Relaxed structures from a DFT study of a free-standing (011) film of 8 cation layers cut from polar orthorhombic (Pca21) HfO2; polar axis c, with 1 × (O²⁻ added on the positive face and O²⁻ taken off on the negative face) per 37 Å² cell

They can include metastable forms, forms that only their symmetry keeps from distorting, and reference structures, such as a clean host or a free molecule. Many lattices were held, and may come from another functional. Learned potentials proposed many of the starting structures, and made any amorphous part.

A film (16 Hf and 32 O atoms), relaxed in r2SCAN+rVV10:
48
Lattice="5.2247 0 0 0 7.1084 0 0 0 27.9" pbc="T T F"
O 4.669 5.154 6.995
O 0.102 1.614 7.271
O 1.962 5.966 7.74
Hf 4.861 3.46 7.905
Hf 0.201 6.816 7.865
O 3.069 3.326 8.755
O 3.933 6.895 9.342
O 0.604 4.235 9.426
Hf 2.409 5.323 9.565
O 1.267 0.156 9.738
Hf 2.834 1.567 9.927
O 4.723 1.99 10.47
O 3.903 5.103 11.116
O 2.023 2.732 11.267
Hf 5.06 7.008 11.353
Hf 0.165 3.624 11.511
O 1.349 5.468 11.479
O 3.118 0.48 11.823
O 0.499 1.136 12.826
O 3.935 3.372 12.999
Hf 2.785 5.241 13.022
Hf 2.404 1.814 13.228
O 1.27 3.758 13.371
O 4.669 5.986 13.391
O 2.112 6.757 14.196
Hf 0.21 0.054 14.809
O 3.888 1.64 14.776
Hf 5.045 3.484 14.851
O 1.301 1.984 15.142
O 3.202 4.405 15.171
O 0.587 5.12 15.822
O 3.944 6.91 16.429
Hf 2.798 1.738 16.564
Hf 2.399 5.323 16.687
O 1.375 0.147 16.848
O 4.585 2.797 16.961
O 1.968 3.378 17.605
Hf 5.056 6.991 18.131
O 3.343 1.034 18.532
O 3.844 5.253 18.466
Hf 0.105 3.483 18.7
O 1.103 5.453 18.79
O 0.658 1.416 19.224
Hf 2.447 1.642 20.138
Hf 2.611 5.01 20.076
O 3.833 3.263 20.166
O 1.373 3.486 20.506
O 2.676 6.861 20.905

A film (16 Hf and 32 O atoms), relaxed in r2SCAN+rVV10:
48
Lattice="5.2247 0 0 0 7.1084 0 0 0 27.8" pbc="T T F"
O 0.053 5.569 7.023
O 3.951 1.829 7.42
Hf 5.197 0.316 7.85
O 1.194 2.06 7.764
Hf 5.026 3.676 7.783
O 3.218 3.909 8.66
O 3.689 6.969 9.126
Hf 2.691 1.835 9.237
O 0.672 4.295 9.397
O 1.194 0.082 9.475
Hf 2.4 5.434 9.756
O 4.566 1.966 10.282
O 1.98 2.602 10.968
O 3.919 5.148 11.054
Hf 4.971 7.092 11.253
Hf 0.157 3.557 11.36
O 1.288 5.52 11.472
O 3.108 0.282 11.936
O 0.499 1.102 12.698
O 3.901 3.367 12.831
Hf 2.781 5.306 13.014
Hf 2.416 1.829 13.075
O 1.267 3.717 13.174
O 4.69 5.878 13.442
O 2.082 6.701 14.271
O 3.876 1.669 14.632
Hf 5.032 3.536 14.706
Hf 0.175 0.084 14.76
O 1.287 2.02 14.981
O 3.139 4.35 15.072
O 0.525 5.116 15.792
O 3.908 6.957 16.323
Hf 2.771 1.801 16.433
Hf 2.364 5.381 16.554
O 1.32 0.213 16.743
O 4.578 2.801 16.827
O 1.949 3.413 17.497
Hf 5.018 7.041 18.036
O 3.81 5.291 18.331
O 3.297 1.081 18.403
Hf 0.078 3.529 18.563
O 1.077 5.502 18.668
O 0.616 1.461 19.126
Hf 2.418 1.692 20.016
O 3.807 3.31 20.037
Hf 2.585 5.053 19.95
O 1.342 3.536 20.379
O 2.661 6.907 20.777
